Relaxed surfaces of NbGeSi5W2 (I4mm)

Miller indices refer to the conventional cell with roughly a = 3.2 Å, c = 24.1 Å. A slab's termination, or an adsorbate's site, needn't be the most stable one. Unless it was free, the lattice is the bulk crystal's, which may come from another functional.

A (001) slab (2 Ge, 2 Nb, 10 Si and 4 W atoms), relaxed in r2SCAN with the first 8 atoms held:
18
Lattice="3.2428 0 0 0 6.4856 0 0 0 26.7963" pbc="T T F"
Si 1.621 1.621 11.382
Si 1.621 4.864 11.382
Si 0 0 12.706
Si 0 3.243 12.706
W 1.621 1.621 13.985
W 1.621 4.864 13.985
Si 0 0 15.299
Si 0 3.243 15.299
Ge 0 6.478 7.358
Si 1.621 1.561 8.822
Si 1.621 4.923 8.823
W 0 0.002 10.127
W 0 3.242 10.106
Si 1.621 1.625 16.603
Si 1.621 4.862 16.611
Nb 0 3.262 17.937
Nb 0 6.468 17.934
Ge 1.621 1.624 19.248

A (001) slab (1 Ge, 1 Nb, 5 Si and 2 W atoms), relaxed in r2SCAN with the first 3 atoms held:
9
Lattice="3.2428 0 0 0 3.2428 0 0 0 25.3843" pbc="T T F"
Si 1.621 1.621 11.294
W 0 0 12.573
Si 1.621 1.621 13.887
Si 0 0 7.499
W 1.621 1.621 8.723
Si 0 0 9.992
Si 0 0 15.212
Nb 1.621 1.621 16.553
Ge 0 0 17.909

A (110) slab (5 Ge, 5 Nb, 25 Si and 10 W atoms), relaxed in r2SCAN:
45
Lattice="4.586 0 0 -2.293 12.0163 0 0 0 23.952" pbc="T T F"
Ge 2.294 1.443 7.142
Si 0 2.974 7.346
Nb 2.293 11.958 7.304
Si 0 5.413 7.404
Si 2.293 6.77 7.42
Si 2.293 9.242 7.436
Si 0 10.574 7.395
W 2.293 4.17 7.561
W 0 7.998 7.577
Nb 2.293 0.022 9.614
Ge 0 1.408 9.569
Si 2.293 2.816 9.644
Si 2.293 10.666 9.62
W 0 4.132 9.733
Si 2.293 5.42 9.705
Si 0 6.727 9.71
Si 0 9.337 9.696
W 2.293 8.024 9.753
Nb 0 0.02 11.976
Ge 2.293 1.406 11.976
Si 0 2.797 11.976
W 2.293 4.111 11.976
Si 0 5.415 11.976
Si 2.293 6.723 11.976
W 0 8.038 11.976
Si 2.293 9.372 11.976
Si 0 10.679 11.976
W 0 4.132 14.219
Si 2.293 5.42 14.247
Si 0 6.727 14.242
W 2.293 8.024 14.199
Nb 2.293 0.022 14.338
Si 2.293 2.816 14.308
Si 0 9.337 14.256
Si 2.293 10.666 14.332
Ge 0 1.408 14.383
W 2.293 4.17 16.391
W 0 7.998 16.375
Si 0 5.413 16.547
Si 2.293 6.77 16.532
Si 2.293 9.242 16.516
Si 0 2.974 16.606
Si 0 10.574 16.557
Nb 2.293 11.958 16.648
Ge 2.294 1.443 16.81

A (103) slab (4 Ge, 4 Nb, 20 Si and 8 W atoms), relaxed in r2SCAN with the first 12 atoms held:
36
Lattice="3.2428 0 0 -1.6214 12.9635 0 0 0 25.8686" pbc="T T F"
W 0 3.781 11.406
Nb 1.621 8.102 11.406
W 0 12.537 11.452
Si 1.621 1.987 12.429
Si 0 6.22 12.393
Si 1.621 10.723 12.467
Si 0 0.151 13.435
Si 1.621 4.39 13.402
Ge 0 8.806 13.44
W 0 2.564 14.412
Nb 1.621 6.885 14.412
W 0 11.32 14.458
Ge 0.001 11.332 7.391
Si 1.622 6.677 7.549
Si 0 2.493 7.579
Nb 1.622 9.308 8.355
W 1.622 0.751 8.538
W 0.001 4.937 8.507
Si 0.001 7.448 9.311
Si 1.622 3.178 9.406
Si 1.622 11.924 9.366
Si 0 1.367 10.422
Si 1.622 5.615 10.39
Ge 0 10.043 10.396
Si 1.621 0.762 15.436
Si 0 4.986 15.437
Si 1.621 9.497 15.486
Si 1.621 3.181 16.458
Si 1.621 11.912 16.464
Ge -0.001 7.584 16.55
W 0 1.388 17.312
W 0 10.165 17.365
Nb 1.62 5.69 17.475
Si 0 3.758 18.285
Si 0 12.599 18.28
Si 1.621 8.432 18.382

A (105) slab (4 Ge, 4 Nb, 20 Si and 8 W atoms), relaxed in r2SCAN with the first 14 atoms held:
36
Lattice="3.2428 0 0 -1.6214 14.4953 0 0 0 25.7721" pbc="T T F"
Si 1.621 6.828 10.925
Si 1.621 13.217 11.323
W 0 4.832 11.534
Ge 0 11.14 11.878
Si 1.621 2.865 12.162
Nb 1.621 9.06 12.43
Si 0 0.861 12.766
Si 0 7.014 13.006
W 0 13.388 13.395
Si 1.621 5.014 13.613
Si 1.621 11.404 14.012
W 0 3.018 14.222
Ge 0 9.326 14.566
Si 1.621 1.051 14.851
Si 0 4.383 7.516
W 1.621 2.509 8.154
Si 1.621 8.462 8.36
Si 0 0.569 8.625
W 0 6.569 8.94
Ge 0 12.96 9.191
Si 1.621 4.653 9.445
Nb 1.621 10.847 9.704
Si 0 2.684 10.091
Si 0 8.839 10.253
W 1.621 0.676 10.7
Nb 1.621 7.261 15.207
Si 1.621 13.537 15.483
Si 0 5.178 15.731
W 0 11.618 15.998
Si 1.621 3.172 16.364
Si 1.621 9.71 16.61
W 0 1.231 16.818
Ge 0 7.423 17.388
Si 0 13.813 17.407
Nb 1.621 5.336 17.82
Si 0 3.313 18.287
